Relaxed point defects in TiN2Zn (P3m1)

Each is one defect in a periodic cell, named by the atoms that it adds and removes. Nearby atoms may have rearranged, and its site needn't be the most stable one. Unless it was free, the lattice is the bulk crystal's, which may come from another functional.

One N vacancy (N47Ti24Zn24, net moment 0.9 μB), relaxed in r2SCAN:
95
Lattice="0 0 10.4018 9.1953 5.3089 0 -9.1953 5.3089 0" pbc="T T T"
Ti 0.004 0.002 0.038
Ti -1.51 2.642 0.043
Ti 4.575 2.642 0.043
Ti -4.581 2.651 0.048
Ti 1.533 2.65 0.038
Ti -6.134 5.311 0.038
Ti -3.053 5.296 0.048
Ti 0.005 5.326 0.048
Ti 3.06 5.326 0.048
Ti 6.118 5.296 0.048
Ti -1.55 7.959 0.048
Ti 1.533 7.989 0.043
N 0.004 1.767 0.984
N 3.061 1.767 0.984
N -7.663 4.429 0.984
N -4.593 4.421 0.961
N -1.526 4.425 0.97
N 1.533 4.43 0.961
N 4.591 4.425 0.97
N 7.658 4.421 0.961
N -3.068 7.072 0.97
N -0.004 7.084 0.97
N 3.069 7.084 0.97
N 6.133 7.072 0.97
Zn 0.191 1.659 2.936
Zn 2.874 1.659 2.936
Zn -3.01 1.754 2.893
Zn -4.597 4.424 2.88
Zn -1.491 4.384 2.893
Zn 1.533 4.425 2.88
Zn 4.556 4.384 2.893
Zn 7.662 4.424 2.88
Zn -7.663 4.645 2.936
Zn -3.12 7.062 2.893
Zn 0.014 7.134 2.893
Zn 3.051 7.134 2.893
N -3.061 3.537 3.947
N 6.127 3.537 3.947
N 1.533 6.198 3.947
N -1.465 0.882 3.954
N 0.036 3.482 3.954
N 3.029 3.482 3.954
N -6.162 3.599 3.954
N -4.665 6.191 3.954
N -1.533 6.194 3.959
N 4.598 6.194 3.959
N 0.032 8.908 3.954
Ti -4.51 2.61 5.23
Ti -1.459 2.612 5.228
Ti 4.524 2.612 5.228
Ti -2.983 5.255 5.23
Ti 6.048 5.255 5.23
Ti 0.006 5.407 5.23
Ti 3.06 5.407 5.23
Ti -1.62 7.919 5.23
Ti 1.533 8.048 5.228
Ti 1.533 2.824 5.29
Ti -5.984 5.224 5.29
Ti 9.049 5.224 5.29
N 0.039 1.747 6.13
N 3.026 1.747 6.13
N -7.663 4.47 6.13
N -4.561 4.403 6.202
N -1.508 4.414 6.163
N 4.573 4.414 6.163
N 7.626 4.403 6.202
N 1.533 4.466 6.202
N -3.086 7.063 6.163
N -0.003 7.105 6.163
N 3.068 7.105 6.163
N 6.151 7.063 6.163
Zn -3.059 1.769 8.096
Zn 0.009 1.764 8.073
Zn 3.056 1.764 8.073
Zn -7.663 4.435 8.073
Zn -4.598 4.424 8.129
Zn -1.529 4.419 8.096
Zn 1.533 4.424 8.129
Zn 4.594 4.419 8.096
Zn 7.663 4.424 8.129
Zn -3.071 7.078 8.096
Zn 0.003 7.084 8.096
Zn 3.062 7.084 8.096
N -1.522 0.894 9.163
N 1.533 0.885 9.164
N -3.064 3.539 9.168
N -0.002 3.525 9.163
N 3.067 3.525 9.163
N 6.129 3.539 9.168
N -4.609 6.203 9.163
N -1.533 6.194 9.16
N 1.533 6.195 9.168
N 4.598 6.194 9.16
N 0.013 8.853 9.163
N 3.052 8.853 9.163
